Relaxed structures from a DFT study of the gas-phase protolysis Pt(CH2CHCH2)2 + CH3OH → Pt(CH2CHCH2)(CH3O) + CH3CHCH2

They can include metastable forms and fragments. Learned potentials proposed many of the starting structures.

The products' complex (7 C, 14 H, 1 O and 1 Pt atoms, singlet), relaxed in ωB97X-D3(BJ):
23
pbc="F F F"
Pt 0.073 0.23 -0.403
C 1.771 1.469 -0.627
H 1.452 2.301 -1.268
H 2.352 1.763 0.251
C 2.011 0.187 -1.218
H 2.702 -0.52 -0.746
C 1.093 -0.263 -2.207
H 1.164 -1.303 -2.543
H 0.712 0.438 -2.959
C -0.856 -2.103 1.35
H 0.177 -2.241 1.702
H -1.394 -3.053 1.511
C -0.883 -1.757 -0.115
H -0.343 -2.443 -0.779
C -1.792 -0.882 -0.694
H -2.517 -0.357 -0.066
H -1.984 -0.917 -1.77
C -0.464 2.18 1.735
H -1.163 2.488 2.537
H -0.384 3.031 1.027
H 0.535 2.05 2.202
O -0.937 1.007 1.137
H -1.324 -1.306 1.943
